Relaxed structures from a DFT study of these cases:
- bis(acetylacetonato)dicarbonylruthenium adsorbed on a full inhibitor layer of acetic acid (bound by AcOH + OH* → C2H3O2* + H2O; 3.4 per nm²) on amorphous SiO2 with 4.1 OH per nm²
- the reaction Ru(acac)2(CO)2 → Ru(acac)2(CO)* + CO (Ru(acac)2(CO)2 = bis(acetylacetonato)dicarbonylruthenium) at a full inhibitor layer of acetic acid (bound by AcOH + OH* → C2H3O2* + H2O; 3.4 per nm²) on amorphous SiO2 with 4.1 OH per nm²
- the reaction O-H* + Ru(acac)2(CO)2 → O-Ru(acac)(CO)2* + Hacac (Ru(acac)2(CO)2 = bis(acetylacetonato)dicarbonylruthenium) at a full inhibitor layer of acetic acid (bound by AcOH + OH* → C2H3O2* + H2O; 3.4 per nm²) on amorphous SiO2 with 4.1 OH per nm²
- the reaction [C2H3O2]* + Ru(acac)2(CO)2 → [C2H3O2]Ru(acac)2(CO)* + CO (Ru(acac)2(CO)2 = bis(acetylacetonato)dicarbonylruthenium) at a full inhibitor layer of acetic acid (bound by AcOH + OH* → C2H3O2* + H2O; 3.4 per nm²) on amorphous SiO2 with 4.1 OH per nm²
- bis(acetylacetonato)dicarbonylruthenium adsorbed on a full inhibitor layer of acetic acid (bound by AcOH + OH* → C2H3O2* + H2O; 3.4 per nm²), less one molecule per cell, on amorphous SiO2 with 4.1 OH per nm²
- the reaction O-H* + Ru(acac)2(CO)2 → O-Ru(acac)(CO)2* + Hacac (Ru(acac)2(CO)2 = bis(acetylacetonato)dicarbonylruthenium) at a full inhibitor layer of acetic acid (bound by AcOH + OH* → C2H3O2* + H2O; 3.4 per nm²), less one molecule per cell, on amorphous SiO2 with 4.1 OH per nm²
- the reaction Ru(acac)2(CO)2 → Ru(acac)2(CO)* + CO (Ru(acac)2(CO)2 = bis(acetylacetonato)dicarbonylruthenium) at a full inhibitor layer of acetic acid (bound by AcOH + OH* → C2H3O2* + H2O; 3.4 per nm²), less one molecule per cell, on amorphous SiO2 with 4.1 OH per nm²
- the reaction [C2H3O2]* + Ru(acac)2(CO)2 → [C2H3O2]Ru(acac)2(CO)* + CO (Ru(acac)2(CO)2 = bis(acetylacetonato)dicarbonylruthenium) at a full inhibitor layer of acetic acid (bound by AcOH + OH* → C2H3O2* + H2O; 3.4 per nm²), less one molecule per cell, on amorphous SiO2 with 4.1 OH per nm²

They can include metastable forms and reference structures, such as a clean host or a free molecule. Learned potentials proposed many of the starting structures, and made any amorphous part.

A slab (C10H22O65Si29), relaxed in r2SCAN+rVV10 with the first 34 atoms held:
126
Lattice="12.0481 0 0 -0.1842 12.0409 0 0 0 27.5" pbc="T T F"
H 6.495 8.504 6
H 1.397 2.37 6.221
H 5.891 4.253 6.189
H 11.44 11.547 6.235
O 0.269 11.591 6.618
O 0.771 2.226 6.933
O 8.161 3.645 7.092
H 10.633 4.226 7.212
Si 6.606 3.958 7.436
Si 6.571 8.685 7.449
Si 0.771 0.764 7.654
O 7.192 10.182 7.743
H 2.94 4.14 7.884
Si 9.444 3.98 8.027
O 5.941 2.668 8.148
O 7.549 7.546 8.092
O 5.076 8.57 8.086
O 2.237 0.405 8.21
O 6.488 5.182 8.481
O 9.145 0.083 8.704
O 11.695 0.874 8.784
O 9.067 5.368 8.81
O 3.884 10.753 8.875
O 9.703 2.679 8.951
Si 7.654 6.183 8.968
Si 7.948 10.878 9
Si 3.326 0.06 9.347
Si 10.2 1.178 9.301
Si 4.285 9.267 9.312
O 8.806 9.659 9.647
O 2.968 8.441 9.835
O 6.863 11.426 10.101
O 5.329 9.28 10.562
O 2.308 11.819 10.685
Si 3.006 4.3 9.328
O 3.009 5.894 9.475
O 4.471 1.163 9.661
Si 5.354 2.519 9.658
O 4.373 3.747 9.988
O 1.793 3.584 10.131
O 7.307 6.461 10.519
Si 2.845 7.026 10.587
O 6.532 2.64 10.777
O 10.34 1.102 10.904
Si 9.2 9.474 11.214
O 1.413 6.784 11.307
O 10.688 10.002 11.473
O 11.739 3.287 11.562
O 4.132 7.045 11.592
O 9.044 3.182 11.742
Si 1.311 3.321 11.659
O 9.006 7.964 11.74
Si 7.11 11.484 11.713
Si 10.458 2.376 11.912
Si 4.972 8.411 11.924
Si 7.606 2.461 11.971
Si 7.665 7.08 11.962
Si 1.997 0.299 12.126
O 7.915 0.88 12.074
O 8.196 10.374 12.092
O 1.967 1.928 12.205
O 0.309 11.831 12.333
O 6.407 7.961 12.524
O 1.753 4.574 12.613
Si 1.222 6.108 12.785
Si 11.42 10.608 12.776
O 5.885 11.264 12.751
O 3.998 9.265 12.891
O 7.961 5.92 13.036
O 0.255 9.373 13.321
O 2.732 11.624 13.253
O 10.723 1.823 13.397
O 11.754 6.085 13.385
O 7.092 2.853 13.465
O 1.966 7.232 13.71
O 10.364 11.242 13.851
Si 3.351 10.299 13.962
H 5.593 4.756 14.072
H 5.182 6.447 14.284
Si 1.152 8.496 14.347
Si 10.268 0.694 14.443
Si 5.904 11.368 14.395
Si 8.556 5.693 14.52
O 9.242 4.236 14.576
O 6.164 0.87 14.813
O 8.743 1.051 14.835
Si 7.378 1.921 14.777
C 5.213 5.482 14.793
O 9.694 6.819 14.846
Si 11.277 6.534 14.884
O 2.265 9.527 14.896
O 7.129 10.423 14.951
O 4.517 10.782 14.953
H 4.214 5.207 15.121
O 0.076 7.837 15.377
H 9.471 3.889 15.465
O 1.584 4.974 15.497
O 11.285 0.921 15.74
O 7.431 5.9 15.683
O 11.489 5.35 16.024
C 6.128 5.584 15.969
H 8.992 9.039 16.01
O 7.22 2.816 16.14
C 0.641 4.753 16.218
C 7.353 10.355 16.309
H 7.513 8.27 16.562
C 8.144 9.154 16.68
C 11.164 0.087 16.802
O 10.079 11.33 16.871
O 9.25 3.128 17.04
O 5.806 5.461 17.117
O 6.898 11.181 17.055
C 8.061 2.94 17.193
H 11.844 3.129 17.261
H 1.142 0.488 17.365
C 0.622 3.83 17.384
H 1.573 3.313 17.467
H 8.475 9.236 17.71
C 0.181 0.276 17.831
H 0.42 4.403 18.291
H 11.964 1.132 18.455
C 7.359 2.843 18.496
H 6.56 3.587 18.512
H 0.053 11.433 18.459
H 6.897 1.856 18.567
H 8.054 3.004 19.314

A slab (C22H36O71RuSi29), relaxed in r2SCAN+rVV10 with the first 34 atoms held:
159
Lattice="12.0481 0 0 -0.1842 12.0409 0 0 0 32.5" pbc="T T F"
H 6.495 8.504 6
H 1.397 2.37 6.221
H 5.891 4.253 6.189
H 11.44 11.547 6.236
O 0.269 11.591 6.618
O 0.771 2.226 6.933
O 8.161 3.645 7.092
H 10.633 4.226 7.212
Si 6.606 3.958 7.436
Si 6.571 8.685 7.449
Si 0.771 0.764 7.654
O 7.192 10.182 7.744
H 2.94 4.14 7.884
Si 9.444 3.98 8.027
O 5.941 2.668 8.148
O 7.549 7.546 8.092
O 5.076 8.57 8.086
O 2.237 0.405 8.21
O 6.488 5.182 8.481
O 9.145 0.083 8.704
O 11.695 0.874 8.784
O 9.067 5.368 8.81
O 3.884 10.753 8.875
O 9.703 2.679 8.951
Si 7.654 6.183 8.968
Si 7.948 10.878 9.001
Si 3.326 0.06 9.347
Si 10.2 1.178 9.301
Si 4.285 9.267 9.312
O 8.806 9.659 9.647
O 2.968 8.441 9.835
O 6.863 11.426 10.101
O 5.329 9.28 10.562
O 2.308 11.819 10.685
Si 3.004 4.298 9.33
O 3.001 5.893 9.474
O 4.471 1.164 9.661
Si 5.356 2.519 9.661
O 4.375 3.748 9.988
O 1.794 3.582 10.138
O 7.301 6.466 10.516
Si 2.843 7.024 10.585
O 6.531 2.635 10.785
O 10.345 1.105 10.903
Si 9.189 9.475 11.219
O 1.415 6.783 11.316
O 10.672 10.012 11.488
O 11.741 3.285 11.575
O 4.134 7.038 11.586
Si 1.313 3.317 11.667
O 9 7.963 11.743
Si 7.108 11.493 11.709
O 9.044 3.18 11.755
Si 10.458 2.371 11.922
Si 4.969 8.406 11.919
Si 7.607 2.455 11.98
Si 7.659 7.077 11.96
Si 2 0.295 12.129
O 7.935 0.877 12.064
O 8.173 10.365 12.094
O 1.969 1.924 12.21
O 0.314 11.823 12.338
O 6.402 7.959 12.527
O 1.761 4.568 12.623
O 5.865 11.311 12.734
Si 1.225 6.1 12.79
Si 11.422 10.605 12.788
O 3.988 9.261 12.876
O 7.943 5.906 13.024
O 0.256 9.358 13.31
O 2.74 11.624 13.256
O 10.725 1.809 13.402
O 11.759 6.068 13.393
O 7.08 2.826 13.476
O 1.967 7.215 13.727
O 10.384 11.239 13.882
Si 3.35 10.291 13.956
H 5.593 4.648 14.122
H 5.2 6.355 14.15
Si 1.148 8.487 14.346
Si 5.894 11.376 14.375
Si 10.271 0.693 14.464
O 9.244 4.219 14.546
Si 8.55 5.672 14.501
O 8.734 1.034 14.828
Si 7.381 1.919 14.804
C 5.21 5.448 14.758
O 9.683 6.805 14.815
O 7.16 10.404 14.838
O 6.173 0.854 14.866
Si 11.266 6.527 14.884
O 2.262 9.522 14.886
O 4.534 10.749 14.936
H 4.2 5.224 15.095
H 9.502 3.863 15.424
O 0.064 7.836 15.372
O 1.564 4.959 15.637
O 7.427 5.87 15.669
H 9.056 9.025 15.716
O 11.241 0.971 15.784
C 6.098 5.662 15.939
O 11.451 5.376 16.054
O 7.221 2.828 16.16
C 7.37 10.208 16.151
C 0.612 4.845 16.369
H 7.709 8.178 16.492
C 8.288 9.107 16.479
C 10.98 0.25 16.904
H 4.615 2.411 16.89
O 6.756 10.928 16.93
O 9.942 11.436 16.902
H 2.919 1.899 16.994
O 9.292 3.097 16.983
O 5.734 5.696 17.08
C 8.095 3.043 17.183
C 3.861 1.959 17.537
H 2.898 8.33 17.48
H 8.708 9.251 17.466
H 2.323 11.734 17.462
H 11.754 3.51 17.74
C 0.579 4.16 17.69
H 1.61 9.549 17.658
H 0.676 1.137 17.788
H 1.501 3.615 17.858
C 3.308 11.544 17.868
C 4.342 0.608 17.994
C 11.807 0.636 18.081
C 2.536 9.165 18.083
C 3.609 10.214 18.187
H 3.744 2.621 18.399
H 6.79 4.13 18.399
O 5.518 0.614 18.485
C 7.418 3.238 18.482
H 0.454 4.919 18.466
O 4.739 9.784 18.574
H 11.204 1.313 18.691
H 6.753 2.391 18.675
H 11.83 11.799 18.688
Ru 6.383 10.974 18.997
H 2.337 8.772 19.083
H 8.153 3.355 19.271
O 7.244 9.152 19.308
H 6.928 6.537 19.423
C 7.867 11.937 19.43
C 10.401 9.139 19.486
O 8.977 0.538 19.713
H 8.523 7.014 19.977
C 7.464 7.027 20.24
C 6.978 8.445 20.331
O 10.387 9.889 20.326
O 5.619 11.087 20.856
H 7.307 6.471 21.162
C 6.281 8.869 21.47
C 5.672 10.113 21.675
H 6.178 8.147 22.267
H 3.924 10.62 22.778
C 4.97 10.379 22.977
H 5.415 11.255 23.453
H 5.025 9.532 23.657

A slab (C21H36O70RuSi29), relaxed in r2SCAN+rVV10 with the first 34 atoms held:
157
Lattice="12.0481 0 0 -0.1842 12.0409 0 0 0 32.5" pbc="T T F"
H 6.495 8.504 6
H 1.397 2.37 6.221
H 5.891 4.253 6.189
H 11.44 11.547 6.236
O 0.269 11.591 6.618
O 0.771 2.226 6.933
O 8.161 3.645 7.092
H 10.633 4.226 7.212
Si 6.606 3.958 7.436
Si 6.571 8.685 7.449
Si 0.771 0.764 7.654
O 7.192 10.182 7.744
H 2.94 4.14 7.884
Si 9.444 3.98 8.027
O 5.941 2.668 8.148
O 7.549 7.546 8.092
O 5.076 8.57 8.086
O 2.237 0.405 8.21
O 6.488 5.182 8.481
O 9.145 0.083 8.704
O 11.695 0.874 8.784
O 9.067 5.368 8.81
O 3.884 10.753 8.875
O 9.703 2.679 8.951
Si 7.654 6.183 8.968
Si 7.948 10.878 9.001
Si 3.326 0.06 9.347
Si 10.2 1.178 9.301
Si 4.285 9.267 9.312
O 8.806 9.659 9.647
O 2.968 8.441 9.835
O 6.863 11.426 10.101
O 5.329 9.28 10.562
O 2.308 11.819 10.685
Si 3.003 4.299 9.33
O 2.999 5.893 9.475
O 4.471 1.164 9.661
Si 5.355 2.52 9.66
O 4.373 3.748 9.987
O 1.792 3.584 10.139
O 7.301 6.467 10.516
Si 2.843 7.025 10.587
O 6.533 2.64 10.78
O 10.344 1.103 10.904
Si 9.195 9.476 11.218
O 1.415 6.785 11.318
O 10.678 10.012 11.485
O 11.741 3.283 11.575
O 4.135 7.038 11.586
Si 1.312 3.318 11.668
O 9.002 7.964 11.742
Si 7.111 11.49 11.709
O 9.045 3.178 11.758
Si 10.459 2.369 11.924
Si 4.968 8.408 11.919
Si 7.605 2.458 11.976
Si 7.658 7.081 11.959
Si 2.002 0.296 12.13
O 7.926 0.879 12.063
O 8.184 10.37 12.094
O 1.971 1.925 12.209
O 0.316 11.824 12.34
O 6.402 7.963 12.526
O 1.757 4.568 12.626
O 5.879 11.289 12.743
Si 1.222 6.1 12.792
Si 11.423 10.606 12.787
O 3.983 9.262 12.872
O 7.942 5.911 13.025
O 0.255 9.357 13.308
O 2.744 11.628 13.256
O 10.731 1.808 13.405
O 11.756 6.07 13.396
O 7.072 2.834 13.469
O 1.965 7.212 13.731
O 10.386 11.241 13.881
Si 3.35 10.292 13.954
H 5.202 6.327 14.116
H 5.591 4.62 14.162
Si 1.148 8.488 14.345
Si 5.901 11.365 14.384
Si 10.266 0.693 14.465
Si 8.545 5.685 14.504
O 9.237 4.231 14.555
O 8.728 1.044 14.814
Si 7.373 1.923 14.794
C 5.207 5.447 14.762
O 9.678 6.82 14.815
O 6.172 0.851 14.852
Si 11.261 6.535 14.885
O 2.261 9.524 14.883
O 7.159 10.39 14.878
O 4.536 10.742 14.935
H 4.195 5.24 15.103
H 9.491 3.874 15.433
O 0.063 7.841 15.373
O 1.549 4.949 15.657
O 7.421 5.89 15.67
O 11.215 0.972 15.802
C 6.09 5.706 15.938
H 8.971 8.963 15.872
O 7.202 2.837 16.145
O 11.438 5.389 16.061
C 7.303 10.213 16.204
C 0.593 4.848 16.385
H 4.536 2.408 16.532
C 8.19 9.112 16.612
H 7.586 8.201 16.677
H 2.822 2.06 16.814
C 10.894 0.264 16.915
O 6.652 10.951 16.935
O 9.854 11.452 16.873
O 9.261 3.097 16.996
O 5.719 5.795 17.075
C 8.06 3.058 17.178
C 3.807 2.088 17.278
H 2.185 11.914 17.289
H 2.631 8.482 17.534
H 8.592 9.313 17.599
H 1.392 9.765 17.568
C 0.544 4.171 17.709
C 3.151 11.71 17.729
C 4.222 0.749 17.826
H 11.711 3.532 17.757
H 0.561 1.11 17.894
H 1.457 3.614 17.887
C 11.649 0.662 18.135
H 3.821 2.838 18.072
C 2.285 9.377 18.054
C 3.398 10.387 18.115
O 5.382 0.738 18.353
H 6.778 4.203 18.365
C 7.366 3.285 18.462
H 0.424 4.935 18.48
O 4.506 9.935 18.538
H 6.661 2.469 18.642
H 11.036 1.395 18.666
H 11.582 11.843 18.79
Ru 6.172 11.086 18.973
H 2.035 9.078 19.075
H 8.089 3.376 19.266
O 6.968 9.257 19.381
C 7.681 11.991 19.442
H 6.76 6.672 19.588
O 8.822 0.531 19.757
H 8.266 7.199 20.328
C 7.18 7.197 20.449
C 6.673 8.612 20.434
O 5.332 11.294 20.79
H 6.919 6.669 21.363
C 5.939 9.097 21.525
C 5.333 10.352 21.649
H 5.802 8.416 22.353
H 3.507 10.792 22.648
C 4.563 10.674 22.9
H 4.905 11.629 23.301
H 4.665 9.901 23.658

A slab (C20H34O70RuSi29), relaxed in r2SCAN+rVV10 with the first 34 atoms held:
154
Lattice="12.0481 0 0 -0.1842 12.0409 0 0 0 30" pbc="T T F"
H 6.495 8.504 6
H 1.397 2.37 6.221
H 5.891 4.253 6.189
H 11.44 11.547 6.236
O 0.269 11.591 6.618
O 0.771 2.226 6.933
O 8.161 3.645 7.092
H 10.633 4.226 7.212
Si 6.606 3.958 7.436
Si 6.571 8.685 7.449
Si 0.771 0.764 7.654
O 7.192 10.182 7.744
H 2.94 4.14 7.884
Si 9.444 3.98 8.027
O 5.941 2.668 8.148
O 7.549 7.546 8.092
O 5.076 8.57 8.086
O 2.237 0.405 8.21
O 6.488 5.182 8.481
O 9.145 0.083 8.704
O 11.695 0.874 8.784
O 9.067 5.368 8.81
O 3.884 10.753 8.875
O 9.703 2.679 8.951
Si 7.654 6.183 8.968
Si 7.948 10.878 9.001
Si 3.326 0.06 9.346
Si 10.2 1.178 9.301
Si 4.285 9.267 9.312
O 8.806 9.659 9.647
O 2.968 8.441 9.835
O 6.863 11.426 10.101
O 5.329 9.28 10.562
O 2.308 11.819 10.685
Si 3.004 4.3 9.329
O 2.998 5.894 9.473
O 4.469 1.166 9.663
Si 5.354 2.521 9.658
O 4.375 3.751 9.986
O 1.798 3.582 10.142
O 7.303 6.469 10.515
Si 2.842 7.024 10.587
O 6.538 2.648 10.768
O 10.337 1.1 10.905
Si 9.2 9.482 11.219
O 1.414 6.781 11.317
O 10.679 10.024 11.503
O 11.745 3.274 11.564
O 4.136 7.037 11.585
Si 1.314 3.315 11.668
O 9.007 7.969 11.737
Si 7.109 11.488 11.71
O 9.047 3.179 11.758
Si 10.46 2.367 11.925
Si 4.973 8.404 11.919
Si 7.602 2.467 11.971
Si 7.665 7.085 11.956
Si 2.004 0.293 12.129
O 7.903 0.885 12.07
O 8.189 10.377 12.095
O 1.982 1.924 12.215
O 0.315 11.838 12.352
O 6.408 7.966 12.524
O 1.75 4.567 12.63
O 5.875 11.259 12.738
Si 1.214 6.102 12.793
Si 11.413 10.629 12.81
O 3.993 9.246 12.889
O 7.951 5.919 13.024
O 2.747 11.607 13.248
O 0.252 9.384 13.338
O 10.733 1.828 13.409
O 11.749 6.069 13.398
O 7.059 2.859 13.454
O 1.957 7.22 13.726
O 10.386 11.275 13.904
Si 3.356 10.279 13.962
H 5.563 4.794 14.117
H 5.076 6.462 14.348
Si 1.146 8.494 14.355
Si 5.903 11.368 14.375
Si 10.28 0.74 14.512
Si 8.522 5.741 14.524
O 9.16 4.269 14.642
O 6.137 0.87 14.799
O 8.711 1.068 14.805
Si 7.352 1.934 14.769
O 9.676 6.862 14.81
C 5.174 5.5 14.854
Si 11.253 6.542 14.885
O 2.27 9.518 14.903
O 7.176 10.469 14.92
O 4.537 10.751 14.946
H 1.842 1.521 14.989
H 3.612 1.445 15.211
H 4.201 5.176 15.216
O 0.066 7.836 15.375
H 9.353 3.957 15.558
C 2.661 1.653 15.696
O 1.504 4.922 15.652
O 7.39 6.048 15.66
O 11.007 0.943 15.917
H 9.5 9.755 15.851
H 2.655 2.708 15.991
O 11.398 5.377 16.048
C 6.127 5.638 15.997
O 7.142 2.813 16.133
H 11.931 0.748 16.182
C 7.559 10.535 16.227
C 0.515 4.748 16.327
H 8.331 8.57 16.39
C 8.669 9.597 16.541
C 2.46 0.803 16.913
O 7.019 11.284 17.004
O 9.085 3.34 17.123
O 1.226 0.553 17.194
H 4.536 0.629 17.217
C 7.931 2.993 17.223
H 11.822 2.985 17.213
O 5.861 5.467 17.153
C 0.39 3.842 17.5
C 3.57 0.384 17.638
H 8.988 9.735 17.57
H 1.362 3.495 17.834
O 11.74 9.121 18.016
H 11.905 4.346 18.305
C -0.017 10.17 18.372
H 6.917 1.689 18.519
C 7.207 2.742 18.494
H 6.299 3.346 18.504
C 10.882 0.347 18.83
O 9.778 0.652 18.796
H 5.535 11.428 18.756
C 3.387 11.67 18.821
Ru 0.427 11.853 19.024
H 7.844 2.977 19.341
C 4.694 11.248 19.42
O 2.36 11.306 19.478
O 1.244 1.659 19.692
H 4.646 10.187 19.671
H 4.84 11.79 20.358
H 2.876 3.451 20.577
H 1.251 4.078 20.771
C 1.398 1.962 20.917
O 0.057 11.217 20.936
C 1.955 3.336 21.152
C 1.093 1.144 22.009
C 0.365 11.895 21.968
H 2.15 3.534 22.203
H 1.29 1.551 22.991
H 0.329 10.144 23.182
C 0.061 11.196 23.263
H 11.033 11.246 23.449
H 0.579 11.65 24.104

A slab (C20H34O70RuSi29), relaxed in r2SCAN+rVV10 with the first 34 atoms held:
154
Lattice="12.0481 0 0 -0.1842 12.0409 0 0 0 30" pbc="T T F"
H 6.495 8.504 6
H 1.397 2.37 6.221
H 5.891 4.253 6.189
H 11.44 11.547 6.236
O 0.269 11.591 6.618
O 0.771 2.226 6.933
O 8.161 3.645 7.092
H 10.633 4.226 7.212
Si 6.606 3.958 7.436
Si 6.571 8.685 7.449
Si 0.771 0.764 7.654
O 7.192 10.182 7.744
H 2.94 4.14 7.884
Si 9.444 3.98 8.027
O 5.941 2.668 8.148
O 7.549 7.546 8.092
O 5.076 8.57 8.086
O 2.237 0.405 8.21
O 6.488 5.182 8.481
O 9.145 0.083 8.704
O 11.695 0.874 8.784
O 9.067 5.368 8.81
O 3.884 10.753 8.875
O 9.703 2.679 8.951
Si 7.654 6.183 8.968
Si 7.948 10.878 9.001
Si 3.326 0.06 9.346
Si 10.2 1.178 9.301
Si 4.285 9.267 9.312
O 8.806 9.659 9.647
O 2.968 8.441 9.835
O 6.863 11.426 10.101
O 5.329 9.28 10.562
O 2.308 11.819 10.685
Si 3.001 4.299 9.327
O 2.999 5.894 9.473
O 4.471 1.165 9.663
Si 5.351 2.524 9.654
O 4.369 3.75 9.987
O 1.793 3.575 10.13
O 7.314 6.455 10.524
Si 2.842 7.025 10.585
O 6.542 2.669 10.752
O 10.337 1.1 10.905
Si 9.195 9.483 11.221
O 1.41 6.781 11.308
O 10.683 9.997 11.507
O 11.743 3.283 11.561
O 4.13 7.042 11.589
Si 1.313 3.311 11.659
O 8.997 7.973 11.747
Si 7.106 11.498 11.709
O 9.056 3.186 11.752
Si 10.465 2.368 11.92
Si 4.968 8.409 11.924
Si 7.604 2.486 11.952
Si 7.661 7.081 11.967
Si 1.992 0.288 12.128
O 7.892 0.902 12.053
O 8.197 10.395 12.095
O 1.964 1.918 12.209
O 0.307 11.813 12.332
O 6.402 7.962 12.525
O 1.763 4.563 12.613
O 5.87 11.274 12.732
Si 1.226 6.095 12.781
Si 11.421 10.603 12.809
O 3.994 9.261 12.891
O 7.961 5.934 13.056
O 2.719 11.608 13.257
O 10.748 1.818 13.402
O 7.061 2.896 13.432
O 11.762 6.051 13.394
O 0.243 9.359 13.365
O 1.969 7.21 13.713
O 10.394 11.254 13.902
Si 3.345 10.289 13.968
H 5.534 4.968 14.094
Si 1.161 8.472 14.365
Si 5.878 11.407 14.369
Si 10.26 0.714 14.473
Si 8.543 5.716 14.546
H 5.097 6.618 14.517
O 9.195 4.239 14.606
O 8.691 1.049 14.72
Si 7.35 1.94 14.721
O 6.113 0.914 14.766
C 5.176 5.601 14.91
Si 11.291 6.494 14.895
O 9.713 6.81 14.866
O 2.28 9.497 14.907
O 7.135 10.502 14.929
O 4.515 10.796 14.938
H 4.201 5.267 15.253
O 0.1 7.786 15.397
H 9.467 3.903 15.48
O 1.589 4.937 15.586
O 7.432 5.967 15.711
H 9.385 9.491 15.82
O 11.036 0.847 15.885
O 11.471 5.29 16.026
C 6.149 5.601 16.042
O 7.233 2.803 16.114
C 7.609 10.58 16.206
C 0.615 4.686 16.253
H 3.134 2.116 16.406
H 8.039 8.511 16.373
H 10.615 1.459 16.504
C 8.545 9.467 16.518
H 4.878 2.216 16.554
O 5.253 8.576 16.668
H -0.017 10.44 16.746
H 0.597 2.69 16.933
O 9.266 2.903 17.042
O 7.287 11.468 16.955
C 3.951 2.272 17.117
C 8.062 2.781 17.178
O 5.894 5.359 17.187
C 0.566 3.693 17.368
C 4.785 9.305 17.426
H 8.895 9.56 17.542
H 3.845 3.263 17.556
H 11.296 9.079 17.641
C -0.1 9.945 17.714
O 4.435 0.081 17.755
H 1.459 3.803 17.98
H 11.711 3.794 17.963
O 2.163 10.446 18.018
C 3.91 1.173 18.141
C 1.258 9.583 18.237
H 11.497 10.669 18.399
H 6.853 1.641 18.452
C 7.346 2.617 18.465
H 6.57 3.382 18.532
Ru 4.072 10.351 18.779
C 1.421 8.383 18.944
H 0.563 7.727 18.987
H 8.037 2.684 19.299
C 3.307 1.427 19.382
C 5.769 10.464 19.532
H 2.97 2.44 19.554
C 2.549 7.987 19.672
O 3.644 8.624 19.807
H 3.256 6.006 19.946
O 6.807 10.533 20.013
C 3.082 0.507 20.41
H 1.541 6.207 20.381
C 2.523 6.675 20.405
O 3.193 11.311 20.388
H 2.833 6.829 21.439
C 2.421 0.968 21.678
H 2.173 2.027 21.657
H 1.515 0.383 21.842
H 3.085 0.767 22.521

A slab (C20H34O70RuSi29), relaxed in r2SCAN+rVV10 with the first 34 atoms held:
154
Lattice="12.0481 0 0 -0.1842 12.0409 0 0 0 30" pbc="T T F"
H 6.495 8.504 6
H 1.397 2.37 6.221
H 5.891 4.253 6.189
H 11.44 11.547 6.236
O 0.269 11.591 6.618
O 0.771 2.226 6.933
O 8.161 3.645 7.092
H 10.633 4.226 7.212
Si 6.606 3.958 7.436
Si 6.571 8.685 7.449
Si 0.771 0.764 7.654
O 7.192 10.182 7.744
H 2.94 4.14 7.884
Si 9.444 3.98 8.027
O 5.941 2.668 8.148
O 7.549 7.546 8.092
O 5.076 8.57 8.086
O 2.237 0.405 8.21
O 6.488 5.182 8.481
O 9.145 0.083 8.704
O 11.695 0.874 8.784
O 9.067 5.368 8.81
O 3.884 10.753 8.875
O 9.703 2.679 8.951
Si 7.654 6.183 8.968
Si 7.948 10.878 9.001
Si 3.326 0.06 9.346
Si 10.2 1.178 9.301
Si 4.285 9.267 9.312
O 8.806 9.659 9.647
O 2.968 8.441 9.835
O 6.863 11.426 10.101
O 5.329 9.28 10.562
O 2.308 11.819 10.685
Si 3.005 4.3 9.329
O 2.999 5.895 9.472
O 4.469 1.166 9.663
Si 5.354 2.521 9.658
O 4.375 3.751 9.987
O 1.799 3.583 10.142
O 7.303 6.468 10.515
Si 2.843 7.024 10.587
O 6.538 2.648 10.768
O 10.336 1.1 10.905
Si 9.2 9.483 11.219
O 1.414 6.781 11.316
O 10.678 10.026 11.504
O 11.745 3.273 11.563
O 4.136 7.037 11.585
Si 1.314 3.315 11.668
O 9.007 7.969 11.737
Si 7.109 11.488 11.71
O 9.047 3.179 11.759
Si 10.46 2.367 11.925
Si 4.973 8.403 11.919
Si 7.602 2.467 11.971
Si 7.665 7.085 11.957
Si 2.004 0.293 12.129
O 7.902 0.884 12.07
O 8.188 10.376 12.095
O 1.983 1.925 12.215
O 0.314 11.841 12.352
O 6.408 7.966 12.524
O 1.748 4.567 12.631
O 5.874 11.259 12.737
Si 1.213 6.103 12.792
Si 11.413 10.632 12.81
O 3.992 9.246 12.889
O 7.95 5.919 13.024
O 2.745 11.606 13.248
O 0.253 9.387 13.337
O 10.734 1.83 13.41
O 11.747 6.071 13.397
O 7.057 2.859 13.453
O 1.955 7.221 13.725
O 10.386 11.278 13.905
Si 3.355 10.278 13.962
H 5.562 4.787 14.118
H 5.075 6.456 14.343
Si 1.144 8.495 14.355
Si 5.902 11.368 14.374
Si 10.28 0.743 14.514
Si 8.519 5.741 14.525
O 9.157 4.269 14.645
O 6.136 0.869 14.799
O 8.71 1.069 14.804
Si 7.35 1.935 14.768
O 9.673 6.862 14.811
C 5.172 5.495 14.852
Si 11.25 6.544 14.884
O 2.269 9.517 14.903
O 7.175 10.47 14.919
O 4.536 10.75 14.945
H 1.833 1.503 14.982
H 3.604 1.442 15.202
H 4.198 5.173 15.213
O 0.062 7.838 15.373
H 9.349 3.958 15.562
C 2.652 1.65 15.686
O 1.503 4.922 15.65
O 7.386 6.048 15.66
H 9.499 9.753 15.833
O 11.004 0.947 15.92
H 2.639 2.708 15.968
O 11.398 5.379 16.046
C 6.123 5.636 15.996
O 7.14 2.814 16.131
H 11.928 0.758 16.189
C 7.561 10.535 16.225
C 0.515 4.752 16.327
H 8.336 8.573 16.397
C 8.677 9.602 16.534
C 2.455 0.814 16.913
O 7.02 11.28 17.005
O 9.079 3.341 17.129
O 1.222 0.575 17.204
H 4.532 0.629 17.207
C 7.925 2.99 17.224
H 11.803 3.009 17.238
O 5.855 5.464 17.152
C 0.393 3.855 17.508
C 3.567 0.396 17.637
H 9.008 9.749 17.558
H 1.363 3.493 17.83
O 11.763 9.13 18.055
H 11.93 4.377 18.317
C -0.006 10.188 18.396
H 6.917 1.671 18.509
C 7.198 2.727 18.491
H 6.285 3.322 18.5
H 5.528 11.411 18.745
C 10.879 0.361 18.83
O 9.774 0.659 18.792
C 3.387 11.7 18.831
Ru 0.426 11.878 19.035
H 7.829 2.962 19.343
C 4.697 11.292 19.434
O 2.362 11.346 19.496
O 1.225 1.69 19.705
H 4.632 10.255 19.763
H 4.873 11.899 20.327
H 2.821 3.504 20.632
H 1.185 4.121 20.754
C 1.341 2.007 20.931
O 0.046 11.245 20.946
C 1.879 3.388 21.17
C 1.013 1.196 22.023
C 0.319 11.934 21.98
H 2.031 3.598 22.226
H 1.177 1.616 23.005
H 0.599 10.284 23.289
H 11.025 10.953 23.308
C 0.035 11.217 23.27
H 0.29 11.816 24.141
